Relaxed surfaces of SiNi2Be6 (I41/amd)

Miller indices refer to the conventional cell with roughly a = 4.2 Å, c = 17.8 Å. A slab's termination, or an adsorbate's site, needn't be the most stable one. Unless it was free, the lattice is the bulk crystal's, which may come from another functional.

A (101) slab (36 Be, 12 Ni and 6 Si atoms), relaxed in r2SCAN with the first 21 atoms held:
54
Lattice="4.1549 0 0 -2.0775 9.0534 0 0 0 26.1122" pbc="T T F"
Be 1.039 3.573 11.034
Be 0 8.1 11.034
Be 2.077 8.1 11.034
Si 1.039 1.191 11.54
Be -1.039 6.456 11.739
Ni 3.116 2.536 11.857
Be 3.116 0.203 12.399
Be -0.024 4.735 12.375
Be 2.102 4.735 12.375
Ni 1.039 6.824 12.868
Be 1.039 3.097 13.056
Ni -1.039 8.423 13.245
Be -0.024 1.458 13.737
Be 2.102 1.458 13.737
Be -1.039 5.99 13.713
Ni 3.116 3.657 14.256
Be 1.039 8.79 14.373
Si 1.039 5.002 14.573
Be 1.039 2.62 15.078
Be 0 7.147 15.078
Be 2.077 7.147 15.078
Be 1.039 4.227 6.999
Si 1.039 2.127 7.624
Ni 3.116 3.52 7.877
Be -1.039 7.814 7.854
Be 3.116 1.003 8.219
Be -0.01 5.745 8.163
Be 2.088 5.745 8.163
Be 1.039 4.087 9.02
Ni 1.039 7.772 8.95
Ni 1.039 0.346 9.284
Be -1.039 6.907 9.646
Be -0.026 2.405 9.669
Be 2.103 2.405 9.669
Ni -1.039 4.629 10.214
Be 3.116 0.676 10.3
Si 1.039 5.948 10.489
Si 1.039 0.251 15.661
Ni 3.116 1.57 15.847
Be -1.039 5.524 15.797
Be -0.016 3.794 16.404
Be 2.094 3.794 16.404
Be 1.039 8.286 16.476
Ni 1.039 5.902 16.767
Be 1.039 2.197 17.254
Ni -1.039 7.468 17.283
Be -0.021 0.534 17.799
Be 2.098 0.534 17.799
Be -1.039 4.968 17.796
Ni 3.116 2.706 18.077
Si 1.039 4.117 18.531
Be 1.039 7.841 18.463
Be 0.047 6.177 18.993
Be 2.031 6.177 18.993

A (101) slab (36 Be, 12 Ni and 6 Si atoms), relaxed in r2SCAN with the first 18 atoms held:
54
Lattice="4.1549 0 0 -2.0775 9.0534 0 0 0 25.6066" pbc="T T F"
Be 1.039 3.573 11.034
Be 0 8.1 11.034
Be 2.077 8.1 11.034
Si 1.039 1.191 11.54
Be -1.039 6.456 11.739
Ni 3.116 2.536 11.857
Be 3.116 0.203 12.399
Be -0.024 4.735 12.375
Be 2.102 4.735 12.375
Ni 1.039 6.824 12.868
Be 1.039 3.097 13.056
Ni -1.039 8.423 13.245
Be -0.024 1.458 13.737
Be 2.102 1.458 13.737
Be -1.039 5.99 13.713
Ni 3.116 3.657 14.256
Be 1.039 8.79 14.373
Si 1.039 5.002 14.573
Be 1.039 4.238 7.017
Be 0.038 0.026 7.077
Be 2.04 0.026 7.077
Si 1.039 2.1 7.491
Be -1.039 7.44 7.649
Ni 3.116 3.578 7.917
Be 3.116 1.232 8.287
Be -0.017 5.659 8.268
Be 2.095 5.659 8.268
Ni 1.039 7.8 8.811
Be 1.039 4.064 9.041
Ni 1.039 0.316 9.324
Be -1.039 6.938 9.616
Be -0.021 2.416 9.677
Be 2.098 2.416 9.677
Be 3.116 0.681 10.302
Ni -1.039 4.618 10.256
Si 1.039 5.969 10.486
Be 1.039 2.585 15.104
Be 0.001 7.157 15.065
Be 2.077 7.157 15.065
Si 1.039 0.265 15.656
Be -1.039 5.538 15.808
Ni 3.116 1.561 15.925
Be -0.014 3.81 16.42
Be 2.091 3.81 16.42
Be 1.039 8.299 16.44
Ni 1.039 5.889 16.774
Ni -1.039 7.476 17.152
Be 1.039 2.154 17.282
Be -0.004 0.413 17.86
Be 2.081 0.413 17.86
Be -1.039 5.21 17.906
Ni 3.116 2.86 18.133
Be 1.039 7.437 18.255
Si 1.039 4.099 18.467

A (103) slab (48 Be, 16 Ni and 8 Si atoms), relaxed in r2SCAN with the first 24 atoms held:
72
Lattice="4.1549 0 0 -2.0775 10.7931 0 0 0 26.3643" pbc="T T F"
Ni 1.039 6.524 11.642
Ni 3.116 3.068 11.742
Si -1.039 10.192 11.692
Be 1.039 1.798 12.116
Be -1.039 5.434 12.113
Be 1.039 8.954 12.118
Ni 3.116 0.527 12.49
Si 1.039 4.196 12.54
Ni -1.039 7.865 12.59
Be 1.039 0.598 13.812
Be -0.024 2.372 13.794
Be 2.102 2.372 13.794
Be 3.116 4.206 13.849
Be 0 5.995 13.812
Be 2.077 5.995 13.812
Be 1.039 7.783 13.774
Be 0.024 9.617 13.829
Be 2.053 9.617 13.829
Ni 1.039 4.125 15.034
Ni 3.116 0.669 15.134
Si -1.039 7.793 15.084
Be 3.116 3.035 15.505
Be 1.039 6.555 15.51
Be -1.039 10.192 15.508
Be 3.116 1.817 6.984
Be -0.045 3.618 7.037
Be 2.122 3.618 7.037
Be 1.039 5.427 7.014
Be 0.013 7.193 7.002
Be 2.065 7.193 7.002
Be -1.039 9.009 7.043
Be -0.013 10.713 7.042
Be 2.09 10.713 7.042
Si 1.039 1.789 8.211
Ni -1.039 5.436 8.347
Ni 1.039 8.94 8.333
Be 3.116 0.55 8.7
Be 1.039 4.203 8.689
Be -1.039 7.852 8.688
Si 1.039 6.602 9.079
Ni 3.116 2.933 9.155
Ni -1.039 10.257 9.268
Be -0.019 1.226 10.43
Be 2.097 1.226 10.43
Be 1.039 3 10.408
Be -0.024 4.775 10.396
Be 2.101 4.775 10.396
Be -1.039 6.602 10.448
Be 0.001 8.385 10.411
Be 2.077 8.385 10.411
Be 1.039 10.175 10.374
Ni 1.039 8.927 15.842
Si 1.039 1.788 15.947
Ni -1.039 5.48 15.978
Be 0.009 3.6 17.22
Be 2.069 3.6 17.22
Be 1.039 5.377 17.163
Be -1.039 8.98 17.225
Be 0.021 10.753 17.196
Be 2.057 10.753 17.196
Be 3.116 1.803 17.258
Be 0.019 7.221 17.257
Be 2.058 7.221 17.257
Ni 1.039 1.708 18.325
Ni 1.039 9.063 18.453
Si 3.116 5.391 18.664
Be 3.116 0.638 19.021
Be 1.039 4.105 19.015
Be -1.039 7.839 19.045
Ni 3.116 3.084 19.057
Ni 1.039 6.497 19.065
Si -1.039 10.218 19.197

A (001) slab (48 Be, 16 Ni and 8 Si atoms), relaxed in r2SCAN:
72
Lattice="5.8759 0 0 0 5.8759 0 0 0 31.6036" pbc="T T F"
Si 3.672 3.672 7.132
Be 4.289 1.529 7.739
Be 5.816 3.056 7.739
Be 1.529 4.289 7.739
Be 3.056 5.816 7.739
Ni 2.222 2.222 8.494
Ni 5.123 5.123 8.494
Be 1.457 0.012 9.068
Be 0.012 1.457 9.068
Be 4.401 2.944 9.217
Be 2.944 4.401 9.217
Ni 3.672 0.734 10.046
Ni 0.734 3.672 10.046
Be 1.484 1.484 10.586
Be 2.917 2.917 10.647
Be 4.428 4.428 10.647
Be 5.861 5.861 10.586
Si 5.154 2.191 11.372
Si 2.191 5.154 11.372
Be 2.917 1.48 12.156
Be 1.48 2.917 12.156
Be 5.865 4.428 12.156
Be 4.428 5.865 12.156
Ni 0.734 0.734 12.776
Ni 3.672 3.672 12.794
Be 4.406 1.474 13.594
Be 5.871 2.939 13.594
Be 1.474 4.406 13.594
Be 2.939 5.871 13.594
Ni 2.205 2.205 14.423
Ni 5.14 5.14 14.423
Be 1.451 0.018 15.03
Be 0.018 1.451 15.03
Be 4.391 2.954 15.043
Be 2.954 4.391 15.043
Si 3.672 0.734 15.802
Si 0.734 3.672 15.802
Be 0.016 0.016 16.561
Be 1.453 1.453 16.561
Be 2.956 2.956 16.573
Be 4.389 4.389 16.573
Ni 5.143 2.202 17.181
Ni 2.202 5.143 17.181
Be 4.412 0.001 18.01
Be 2.933 1.468 18.01
Be 1.468 2.933 18.01
Be 0.001 4.412 18.01
Ni 0.734 0.734 18.809
Ni 3.672 3.672 18.828
Be 4.418 1.49 19.448
Be 5.855 2.927 19.448
Be 1.49 4.418 19.448
Be 2.927 5.855 19.448
Si 2.216 2.216 20.232
Si 5.129 5.129 20.232
Be 5.855 1.49 20.957
Be 4.422 2.923 21.017
Be 2.923 4.422 21.017
Be 1.49 5.855 20.957
Ni 3.672 0.734 21.558
Ni 0.734 3.672 21.558
Be 0.006 0.006 22.386
Be 1.463 1.463 22.386
Be 2.95 2.95 22.536
Be 4.395 4.395 22.536
Ni 5.16 2.185 23.109
Ni 2.185 5.16 23.109
Be 4.467 0.118 23.864
Be 2.878 1.351 23.864
Be 1.351 2.878 23.864
Be 0.118 4.467 23.864
Si 0.734 0.734 24.472

A (100) slab (60 Be, 20 Ni and 10 Si atoms), relaxed in r2SCAN:
90
Lattice="4.1549 0 0 0 17.6236 0 0 0 24.3673" pbc="T T F"
Be 3.116 7.839 7.112
Be 1.039 9.745 7.098
Be 3.116 13.495 7.067
Be 0.015 11.743 7.871
Be 2.062 11.743 7.871
Be 2.089 5.906 7.971
Be 4.144 5.906 7.971
Si 3.116 15.479 8.024
Be 0.008 0.015 8.094
Be 2.07 0.015 8.094
Si 1.039 2.144 8.104
Ni 1.039 13.872 8.083
Ni 3.116 3.678 8.227
Ni 1.039 7.957 8.199
Ni 3.116 9.658 8.197
Be 1.039 4.349 8.877
Be 3.116 1.515 8.995
Be 1.039 10.295 9.044
Be 1.039 16.105 8.974
Be 3.116 7.371 9.073
Be 3.116 13.14 9.073
Be 2.092 2.958 10.106
Be 4.14 2.958 10.106
Ni 3.116 5.265 10.139
Si 1.039 6.567 10.088
Be 0.003 8.818 10.125
Be 2.075 8.818 10.125
Si 3.116 11.025 10.106
Ni 1.039 12.368 10.129
Be 0.02 14.64 10.063
Be 2.058 14.64 10.063
Ni 1.039 0.798 10.196
Ni 3.116 16.776 10.169
Be 3.116 1.406 11.097
Be 1.039 4.425 11.11
Be 3.116 13.211 11.146
Be 1.039 16.178 11.087
Be 3.116 7.367 11.182
Be 1.039 10.264 11.178
Si 1.039 2.201 12.184
Ni 3.116 3.581 12.184
Be 2.099 5.85 12.184
Be 4.133 5.85 12.184
Ni 1.039 8.005 12.184
Ni 3.116 9.645 12.184
Be 0.026 11.774 12.184
Be 2.051 11.774 12.184
Ni 1.039 14.039 12.184
Si 3.116 15.406 12.184
Be 0.004 17.61 12.184
Be 2.073 17.61 12.184
Be 3.116 7.367 13.186
Be 1.039 10.264 13.189
Be 3.116 13.211 13.221
Be 3.116 1.406 13.27
Be 1.039 4.425 13.257
Be 1.039 16.178 13.281
Ni 1.039 0.798 14.171
Ni 3.116 5.265 14.228
Be 0.003 8.818 14.242
Be 2.075 8.818 14.242
Ni 1.039 12.368 14.238
Ni 3.116 16.776 14.199
Be 2.092 2.958 14.261
Be 4.14 2.958 14.261
Si 1.039 6.567 14.279
Si 3.116 11.025 14.262
Be 0.02 14.64 14.304
Be 2.058 14.64 14.304
Be 3.116 7.371 15.294
Be 1.039 10.295 15.324
Be 3.116 13.14 15.295
Be 3.116 1.515 15.373
Be 1.039 16.105 15.393
Be 1.039 4.349 15.49
Ni 3.116 3.678 16.14
Ni 1.039 7.957 16.169
Ni 3.116 9.658 16.17
Be 0.008 0.015 16.273
Be 2.07 0.015 16.273
Si 1.039 2.144 16.264
Ni 1.039 13.872 16.284
Si 3.116 15.479 16.344
Be 2.089 5.906 16.396
Be 4.144 5.906 16.396
Be 0.015 11.743 16.496
Be 2.062 11.743 16.496
Be 3.116 7.839 17.256
Be 1.039 9.745 17.27
Be 3.116 13.495 17.3

A (105) slab (48 Be, 16 Ni and 8 Si atoms), relaxed in r2SCAN with the first 29 atoms held:
72
Lattice="4.1549 0 0 -2.0775 13.6214 0 0 0 24.8203" pbc="T T F"
Si 3.116 2.373 10.439
Be 1.039 1.068 10.543
Be 0.024 7.897 10.528
Be 2.053 7.897 10.528
Ni 1.039 13.516 10.729
Be 1.039 9.66 11.038
Be 3.116 4.59 11.447
Ni 1.039 5.913 11.401
Be 0 11.401 11.447
Be 2.077 11.401 11.447
Ni 1.039 3.267 11.492
Be -1.039 13.142 11.856
Ni -1.039 9.285 12.164
Be 1.039 8.113 12.35
Be 0.024 1.283 12.366
Be 2.053 1.283 12.366
Si 3.116 6.807 12.455
Be 3.116 3.006 12.791
Si 1.039 12.826 13.127
Be 0.024 4.728 13.216
Be 2.053 4.728 13.216
Be -1.039 11.521 13.231
Ni 1.039 10.348 13.417
Be 1.039 6.491 13.725
Be 3.116 1.422 14.135
Ni 1.039 2.745 14.089
Be 0 8.232 14.135
Be 2.077 8.232 14.135
Ni 1.039 0.098 14.18
Be 0 7.4 7.052
Be 2.077 7.4 7.052
Be -1.039 9.279 7.328
Be 1.039 4.348 7.811
Si 3.116 5.468 7.787
Be -0.016 11.048 7.832
Be 2.093 11.048 7.832
Ni 3.116 3.146 8.252
Be 1.039 12.841 8.356
Be -0.032 0.965 8.711
Be 2.109 0.965 8.711
Ni 1.039 9.034 8.676
Be -1.039 7.746 8.774
Ni 1.039 6.443 8.856
Be 1.039 2.71 9.132
Ni -1.039 12.461 9.495
Be 1.039 11.274 9.624
Be 0.028 4.484 9.696
Be 2.049 4.484 9.696
Si -1.039 9.976 9.684
Be 3.116 6.182 10.119
Be -1.039 9.968 14.518
Ni 3.116 6.11 14.792
Be 1.039 4.965 15.092
Be -0.018 11.732 15.076
Be 2.096 11.732 15.076
Si 3.116 3.659 15.166
Be 1.039 13.433 15.497
Be 0.03 1.516 15.884
Be 2.047 1.516 15.884
Ni 1.039 7.129 16.024
Be -1.039 8.443 15.975
Si 1.039 9.608 15.963
Be 1.039 3.286 16.465
Ni -1.039 10.596 16.646
Ni -1.039 13.166 16.687
Be -0.019 5.032 16.933
Be 2.097 5.032 16.933
Be 1.039 11.873 16.96
Be 3.116 6.77 17.065
Ni 3.116 2.877 17.314
Si 3.116 0.517 17.726
Be 1.039 1.602 17.767

A (102) slab (72 Be, 24 Ni and 12 Si atoms), relaxed in r2SCAN with the first 45 atoms held:
108
Lattice="4.1549 0 0 0 19.4845 0 0 0 25.8457" pbc="T T F"
Be 3.116 5.33 10.748
Ni 1.039 12.698 10.75
Ni 1.039 17.569 10.75
Be 2.102 3.514 11.013
Be 4.131 3.514 11.013
Be 1.039 1.77 11.339
Si 3.116 9.077 11.339
Be 3.116 11.512 11.339
Si 3.116 13.948 11.339
Be 2.102 0.026 11.666
Be 4.131 0.026 11.666
Ni 1.039 5.455 11.929
Ni 1.039 10.327 11.929
Be 3.116 17.695 11.931
Be 1.039 7.932 11.975
Be 0 15.94 12.279
Be 2.077 15.94 12.279
Ni 3.116 2.07 12.629
Be 3.116 4.465 12.583
Ni 3.116 6.941 12.629
Be 1.039 14.186 12.627
Be 0.024 12.37 12.892
Be 2.053 12.37 12.892
Be 1.039 0.884 13.219
Si 1.039 3.32 13.219
Be 3.116 10.626 13.219
Si 1.039 17.933 13.219
Be 0.024 8.882 13.545
Be 2.053 8.882 13.545
Be 1.039 7.067 13.81
Ni 3.116 14.312 13.808
Ni 3.116 19.183 13.808
Be 3.116 16.788 13.854
Be 0 5.312 14.158
Be 2.077 5.312 14.158
Be 3.116 3.558 14.506
Ni 1.039 10.926 14.508
Be 1.039 13.321 14.462
Ni 1.039 15.797 14.508
Be 2.102 1.742 14.772
Be 4.131 1.742 14.772
Be 1.039 -0.002 15.098
Si 3.116 7.305 15.098
Be 3.116 9.74 15.098
Si 3.116 12.176 15.098
Be 0.029 5.469 7.264
Be 2.048 5.469 7.264
Be 3.116 7.505 7.261
Be 1.039 3.65 7.546
Si 3.116 10.772 7.727
Be 2.118 1.833 7.874
Be 4.114 1.833 7.874
Be 3.116 0.035 8.145
Be 1.039 9.57 8.052
Ni 1.039 7.241 8.343
Ni 1.039 11.914 8.321
Be 0.012 17.643 8.519
Be 2.065 17.643 8.519
Ni 3.116 3.881 8.826
Be 3.116 6.27 8.842
Be 1.039 15.958 8.852
Ni 3.116 8.677 9.028
Be 0.016 14.121 9.117
Be 2.061 14.121 9.117
Be 3.116 12.373 9.341
Si 1.039 0.213 9.364
Be 1.039 2.686 9.417
Si 1.039 5.094 9.424
Be 0.015 10.616 9.792
Be 2.063 10.616 9.792
Be 1.039 8.815 10.041
Ni 3.116 1.504 10.081
Ni 3.116 16.075 10.073
Be 3.116 18.542 10.059
Be 2.081 7.078 10.43
Be 4.152 7.078 10.43
Be 1.039 15.1 10.681
Be 2.096 17.748 15.454
Be 4.137 17.748 15.454
Ni 1.039 3.726 15.557
Ni 1.039 8.559 15.651
Be 3.116 15.923 15.683
Be 1.039 6.167 15.786
Be 2.086 14.186 16.044
Be 4.146 14.186 16.044
Ni 3.116 0.247 16.291
Be 3.116 2.59 16.373
Ni 3.116 5.151 16.393
Be 1.039 12.428 16.384
Be 0.02 10.614 16.643
Be 2.057 10.614 16.643
Be 3.116 8.869 16.946
Si 1.039 1.524 16.978
Si 1.039 16.203 17.145
Be 1.039 18.65 17.112
Be 0.015 7.14 17.382
Be 2.063 7.14 17.382
Ni 3.116 17.355 17.362
Ni 3.116 12.535 17.456
Be 1.039 5.241 17.594
Be 3.116 15.004 17.723
Be 0.043 3.504 17.806
Be 2.035 3.504 17.806
Ni 1.039 14.007 17.943
Ni 1.039 9.17 18.16
Be 1.039 11.628 18.32
Si 3.116 10.519 18.715
Be 3.116 8.338 18.887

A (116) slab (60 Be, 20 Ni and 10 Si atoms), relaxed in r2SCAN:
90
Lattice="5.8759 0 0 0 12.4633 0 0 0 24.3661" pbc="T T F"
Be 4.826 5.427 7.1
Be 0.963 7.045 7.097
Be 1.18 11.531 7.131
Be 2.891 6.214 7.918
Be 2.896 8.293 7.944
Be 2.971 12.426 7.949
Be 2.983 2.068 7.959
Si 5.136 3.173 8.002
Be 2.961 4.174 7.97
Si 0.713 9.316 7.965
Be 2.96 10.396 8.022
Ni 0.888 1.015 8.233
Ni 0.744 5.18 8.192
Ni 5.208 11.336 8.202
Ni 5.054 7.291 8.257
Be 4.559 0.978 8.836
Be 1.459 3.144 8.9
Be 4.409 9.358 8.967
Be 4.37 5.215 9.093
Be 1.454 7.221 9.092
Be 1.514 11.411 9.116
Si 2.289 1.049 10.048
Be 0 2.083 10.087
Ni 3.685 3.065 10.053
Be 5.861 4.139 10.08
Be 0.014 6.216 10.121
Si 3.637 7.281 10.104
Ni 2.191 9.258 10.057
Be 0.003 10.364 10.112
Be 5.874 12.446 10.078
Ni 2.228 5.262 10.21
Be 0.009 8.315 10.155
Ni 3.664 11.453 10.204
Be 4.419 1.077 11.102
Be 1.51 3.118 11.069
Be 4.377 9.346 11.127
Be 4.39 5.164 11.15
Be 1.448 7.311 11.198
Be 1.485 11.383 11.155
Ni 0.729 0.979 12.121
Be 2.946 2.076 12.143
Be 2.958 4.142 12.138
Be 2.921 0.008 12.192
Ni 5.149 3.176 12.214
Si 0.74 5.191 12.183
Be 2.958 6.239 12.228
Ni 5.149 7.205 12.152
Be 2.946 8.306 12.223
Ni 0.729 9.402 12.245
Be 2.921 10.373 12.174
Si 5.136 11.422 12.183
Be 4.377 1.035 13.239
Be 1.448 3.071 13.168
Be 4.39 5.218 13.216
Be 1.485 11.462 13.211
Be 1.51 7.263 13.297
Be 4.419 9.304 13.264
Be 0.009 2.067 14.211
Be 0.014 4.165 14.245
Ni 2.228 5.119 14.156
Ni 3.664 11.392 14.162
Be 0.003 0.017 14.254
Ni 2.191 1.123 14.309
Si 3.637 3.1 14.262
Be 5.861 6.243 14.286
Ni 3.685 7.316 14.313
Be 0 8.298 14.279
Si 2.289 9.332 14.318
Be 5.874 10.399 14.288
Be 1.454 3.16 15.274
Be 4.37 5.166 15.273
Be 1.514 11.433 15.251
Be 4.409 1.023 15.399
Be 1.459 7.237 15.466
Be 4.559 9.403 15.53
Ni 5.054 3.09 16.109
Ni 0.888 9.366 16.133
Ni 0.744 5.201 16.174
Ni 5.208 11.509 16.164
Be 2.96 12.448 16.344
Si 0.713 1.066 16.401
Be 2.896 2.088 16.422
Be 2.891 4.167 16.448
Be 2.961 6.207 16.396
Si 5.136 7.208 16.364
Be 2.983 8.313 16.407
Be 2.971 10.418 16.417
Be 1.18 11.313 17.235
Be 0.963 3.337 17.269
Be 4.826 4.954 17.266

A (107) slab (60 Be, 20 Ni and 10 Si atoms), relaxed in r2SCAN with the first 33 atoms held:
90
Lattice="4.1549 0 0 -2.0775 17.0036 0 0 0 24.5253" pbc="T T F"
Be 0 6.343 10.384
Be 2.077 6.343 10.384
Be -1.039 14.845 10.384
Si 1.039 1.648 10.653
Be 3.116 2.954 10.756
Ni 1.039 4.141 10.758
Be 1.039 7.998 11.063
Be 0.024 16.479 11.076
Be 2.053 16.479 11.076
Ni 1.039 11.754 11.296
Be -1.039 13.068 11.46
Ni 1.039 14.382 11.624
Be 0.024 9.658 11.845
Be 2.053 9.658 11.845
Be 3.116 1.135 11.858
Ni 3.116 4.992 12.163
Be 1.039 6.179 12.165
Si 3.116 7.485 12.268
Be 0 2.79 12.537
Be 2.077 2.79 12.537
Be -1.039 11.292 12.537
Si -1.039 15.098 12.806
Ni 1.039 0.588 12.911
Be 1.039 16.404 12.909
Be 1.039 4.444 13.216
Be 0.024 12.925 13.229
Be 2.053 12.925 13.229
Ni 1.039 8.201 13.45
Be -1.039 9.515 13.614
Ni 1.039 10.829 13.778
Be 0.024 6.104 13.998
Be 2.053 6.104 13.998
Be 1.039 14.585 14.011
Be 1.039 3.293 7.093
Ni 3.116 1.827 7.26
Ni 3.116 4.348 7.546
Be 0.038 16.7 7.535
Be 2.04 16.7 7.535
Be 3.116 8.252 7.72
Be 1.039 13.435 7.826
Si -1.039 14.581 7.971
Be 1.039 1.375 8.07
Be -0.02 9.946 8.131
Be 2.097 9.946 8.131
Ni -1.039 12.181 8.06
Si 1.039 5.294 8.352
Be 3.116 6.418 8.522
Ni 1.039 7.734 8.696
Be -0.022 2.964 8.927
Be 2.1 2.964 8.927
Be 1.039 11.601 8.865
Ni 1.039 15.328 9.177
Be -1.039 16.613 9.296
Ni 3.116 0.876 9.553
Be 3.116 4.679 9.721
Be 0.028 13.253 9.701
Be 2.05 13.253 9.701
Be 1.039 9.728 9.955
Ni -1.039 8.553 10.069
Si -1.039 11.033 10.081
Ni 3.116 1.471 14.257
Be 1.039 2.638 14.37
Si 3.116 3.918 14.503
Be 3.116 7.735 14.67
Be 0.003 16.251 14.703
Be 2.075 16.251 14.703
Si -1.039 11.566 14.991
Ni -1.039 14.05 15.027
Be 1.039 12.874 15.126
Be 1.039 0.891 15.386
Be 0.028 9.342 15.36
Be 2.049 9.342 15.36
Ni 1.039 4.642 15.691
Be 3.116 5.995 15.753
Ni 1.039 7.264 15.885
Be -0.03 2.508 16.222
Be 2.107 2.508 16.222
Be 1.039 10.999 16.191
Ni 1.039 14.871 16.418
Si 3.116 0.358 16.489
Be -1.039 16.113 16.517
Be 3.116 4.264 16.908
Ni -1.039 10.413 17.011
Be -0.02 12.63 16.957
Be 2.098 12.63 16.957
Si 3.116 8.064 17.099
Be 1.039 9.18 17.245
Be -1.039 14.318 17.387
Be -0.005 6.045 17.519
Be 2.083 6.045 17.519

A (112) slab (48 Be, 16 Ni and 8 Si atoms), relaxed in r2SCAN with the first 30 atoms held:
72
Lattice="5.8759 0 0 0 9.2887 0 0 0 24.69" pbc="T T F"
Be 2.955 0.905 10.216
Be 5.859 5.55 10.216
Ni 5.141 0.082 10.734
Be 4.39 2.356 10.699
Ni 3.672 4.726 10.734
Be 4.424 7 10.699
Be 0 3.715 11.171
Be 2.938 8.359 11.171
Be 1.452 0.43 11.642
Ni 2.203 2.704 11.608
Be 1.486 5.074 11.642
Ni 0.734 7.348 11.608
Be 0.017 1.88 12.126
Be 2.921 6.525 12.126
Si 3.672 0.928 12.564
Be 4.407 3.25 12.564
Si 5.141 5.573 12.564
Be 4.407 7.895 12.564
Be 2.921 4.62 13.003
Be 0.017 9.265 13.003
Be 1.452 1.427 13.487
Ni 0.734 3.797 13.521
Be 1.486 6.071 13.487
Ni 2.203 8.441 13.521
Be 2.938 2.786 13.958
Be 0 7.43 13.958
Ni 5.141 1.774 14.395
Be 4.424 4.145 14.429
Ni 3.672 6.419 14.395
Be 4.39 8.789 14.429
Si 3.618 2.65 7.05
Si 5.196 7.294 7.05
Be 3.984 0.181 7.086
Be 4.83 4.826 7.086
Be 5.778 1.87 7.371
Be 3.035 6.515 7.371
Be 1.384 3.321 7.788
Be 1.554 7.965 7.788
Ni 2.069 1.048 8.042
Ni 0.869 5.692 8.042
Be 2.977 4.598 8.234
Be 5.837 9.242 8.234
Be 4.358 1.311 8.834
Be 4.456 5.956 8.834
Ni 5.192 3.595 8.895
Ni 3.622 8.239 8.895
Be 2.953 2.806 9.308
Be 5.861 7.451 9.308
Be 1.487 4.211 9.727
Be 1.451 8.856 9.727
Si 0.718 1.866 9.769
Si 2.22 6.51 9.769
Be 2.938 0.947 14.92
Be 0 5.592 14.92
Si 2.26 4.619 15.325
Si 0.678 9.263 15.325
Be 1.408 2.301 15.359
Be 1.53 6.945 15.359
Be 5.856 3.715 15.867
Be 2.957 8.36 15.867
Ni 3.601 2.861 16.182
Ni 5.213 7.505 16.182
Be 4.288 0.554 16.395
Be 4.526 5.198 16.395
Be 5.74 1.906 16.846
Be 3.074 6.551 16.846
Ni 1.956 0.857 16.971
Ni 0.982 5.501 16.971
Be 1.574 3.149 17.246
Be 1.364 7.793 17.246
Be 2.922 4.609 17.589
Be 0.016 9.254 17.589

A (213) slab (72 Be, 24 Ni and 12 Si atoms), relaxed in r2SCAN with the first 40 atoms held:
108
Lattice="9.2907 0 0 -0.9291 9.2421 0 0 0 23.9911" pbc="T T F"
Ni 6.503 5.239 9.915
Si 0 8.403 9.888
Be 0.951 4.787 10.533
Be 7.433 1.681 10.553
Be 3.694 7.817 10.572
Ni 1.858 1.038 11.243
Si 4.645 4.202 11.217
Ni 7.433 7.365 11.191
Be 4.17 0.443 11.409
Be 5.574 1.961 11.439
Be 2.312 3.466 11.427
Be 8.34 5.074 11.44
Be 0.465 6.582 11.439
Be 5.11 6.582 11.439
Be 1.88 8.091 11.437
Be 8.837 0.456 11.45
Be 6.979 3.479 11.469
Ni 0 2.884 11.634
Ni 2.787 5.799 11.686
Si 5.574 8.963 11.66
Be 3.716 2.241 12.324
Be 6.525 5.348 12.305
Be -0.022 8.377 12.344
Ni 7.433 1.599 13.015
Si 0.929 4.762 12.989
Ni 3.716 7.926 12.963
Be 0.454 1.004 13.18
Be 5.121 1.017 13.222
Be 1.858 2.522 13.21
Be 3.263 4.04 13.24
Be 7.886 4.027 13.199
Be 4.624 5.635 13.211
Be 1.394 7.143 13.21
Be 6.039 7.143 13.21
Be 7.454 8.651 13.209
Si 2.787 0.281 13.432
Ni 5.574 3.445 13.405
Ni 8.362 6.36 13.458
Be 0 2.802 14.096
Be 2.809 5.908 14.076
Be 8.348 3.611 7.064
Be 1.81 6.647 7.142
Be 5.709 0.633 7.186
Be 3.747 0.912 7.849
Be 0.467 2.312 7.787
Be 5.053 2.42 7.834
Si 2.751 3.106 7.806
Be 6.475 4.002 7.843
Be 3.268 5.418 7.793
Be 7.842 5.485 7.8
Be -0.024 7.061 7.849
Be 1.355 8.543 7.835
Be 6.131 8.518 7.787
Ni 5.496 6.22 7.883
Si 3.775 7.824 7.92
Ni -0.87 9.212 7.966
Ni 0.895 4.723 8.13
Ni 7.443 1.779 8.151
Be 1.888 1.136 8.772
Be 4.65 4.232 8.767
Be 7.398 7.255 8.778
Si 8.357 3.649 9.414
Ni 1.831 6.798 9.48
Ni 5.593 0.505 9.555
Be 0 1.414 9.649
Be 6.019 2.886 9.604
Be -0.463 6.012 9.621
Be 4.162 6.041 9.635
Be 2.379 9.129 9.632
Be 6.926 9.144 9.608
Be 1.402 2.928 9.7
Be 2.754 4.536 9.663
Be 5.583 7.554 9.655
Ni 3.735 2.326 9.933
Be 5.558 8.956 14.111
Ni 3.696 2.151 14.728
Ni -0.003 8.493 14.719
Si 6.471 5.361 14.77
Be 1.412 1.57 15.011
Be 6.004 1.58 14.963
Be 7.41 3.089 14.996
Be -0.457 4.596 15.021
Be 4.16 4.58 14.968
Be 0.916 6.167 15.01
Be 2.347 7.696 15.01
Be 6.978 7.716 15.018
Be 3.73 9.228 14.981
Ni 1.883 3.969 15.145
Ni 4.653 6.931 15.189
Si 8.358 0.831 15.277
Be 2.792 0.238 16.015
Be 5.558 3.363 15.953
Be 8.397 6.435 16.044
Ni -0.071 2.734 16.328
Ni 5.592 9.056 16.345
Si 2.774 5.876 16.531
Be 2.23 2.202 16.743
Be 3.628 3.68 16.741
Ni 7.337 4.549 16.697
Be 0.883 0.575 16.776
Be 7.088 2.082 16.844
Be 0.538 4.93 16.807
Be 5.06 5.249 16.769
Be 6.384 6.804 16.785
Ni 1.031 7.473 16.775
Be 3.483 8.15 16.79
Be 7.897 8.294 16.806
Si 4.647 1.395 16.903
